Relaxed structures: Fm-3m Ag(110) on F-43m InP(110)

2 cells of Ag(110) on 1 of InP(110), with [001] along [1-10]; the film is strained by +1.9% and +1.9% in the plane and −1.2% along its normal. The learned potential PET-MAD placed the film on the substrate, for up to three pairs of terminations. DFT then relaxed up to 6 Å on each side of the interface, with the rest of the substrate held and the rest of the film rigid, and the same atoms of each slab alone.

The interface (16 Ag, 11 In and 11 P atoms), relaxed in r2SCAN+rVV10:
38
Lattice="4.162 0 0 0 5.886 0 0 0 46.08" pbc="T T F"
P 2.079 4.235 6.659
In 4.16 5.468 7.321
In 2.084 2.93 8.88
P 0.002 1.466 8.98
P 2.082 4.383 11.014
In 0.002 5.865 11.074
P 0 1.472 13.12
In 2.081 2.943 13.12
In 0 0 15.201
P 2.081 4.415 15.201
P 0 1.472 17.282
In 2.081 2.943 17.282
In 0 0 19.363
P 2.081 4.415 19.363
P 0 1.472 21.444
In 2.081 2.943 21.444
In 4.161 0.003 23.541
P 2.08 4.423 23.504
In 2.081 2.908 25.54
P 0 1.457 25.636
P 2.08 4.346 27.624
In 4.16 0 27.742
Ag 2.08 2.822 29.552
Ag 2.08 5.885 29.722
Ag 4.161 1.391 30.93
Ag 4.161 4.315 30.981
Ag 2.08 2.813 32.389
Ag 2.081 5.764 32.482
Ag 0 1.356 33.825
Ag 0 4.261 33.835
Ag 2.081 2.807 35.273
Ag 2.081 5.75 35.273
Ag 4.162 1.339 36.667
Ag 4.162 4.282 36.667
Ag 2.079 2.805 38.163
Ag 2.079 5.748 38.163
Ag 4.158 1.333 39.435
Ag 4.158 4.276 39.435

The slab of F-43m InP(110) alone (11 In and 11 P atoms), relaxed in r2SCAN+rVV10:
22
Lattice="4.162 0 0 0 5.886 0 0 0 34.56" pbc="T T F"
P 2.079 4.235 6.658
In 4.16 5.468 7.319
In 2.084 2.93 8.879
P 0.002 1.466 8.979
P 2.082 4.383 11.012
In 0.002 5.865 11.072
P 0 1.472 13.119
In 2.081 2.943 13.119
In 0 0 15.2
P 2.081 4.415 15.2
P 0 1.472 17.281
In 2.081 2.943 17.281
In 0 0 19.362
P 2.081 4.415 19.362
P 0 1.472 21.443
In 2.081 2.943 21.443
In 4.161 5.865 23.496
P 2.08 4.384 23.55
P 4.159 1.468 25.585
In 2.078 2.941 25.697
In 4.158 5.464 27.25
P 2.077 4.229 27.916

The strained slab of Fm-3m Ag(110) alone (16 Ag atoms), relaxed in r2SCAN+rVV10:
16
Lattice="4.162 0 0 0 5.886 0 0 0 23.04" pbc="T T F"
Ag 2.079 2.815 6.639
Ag 2.079 5.757 6.641
Ag 4.162 1.341 7.91
Ag 4.161 4.283 7.909
Ag 2.082 2.803 9.415
Ag 2.081 5.745 9.415
Ag 0.001 1.328 10.8
Ag 0.001 4.27 10.8
Ag 2.083 2.798 12.238
Ag 2.083 5.741 12.238
Ag 0.002 1.329 13.632
Ag 0.002 4.272 13.632
Ag 2.081 2.796 15.128
Ag 2.081 5.739 15.128
Ag 4.16 1.323 16.401
Ag 4.16 4.266 16.401
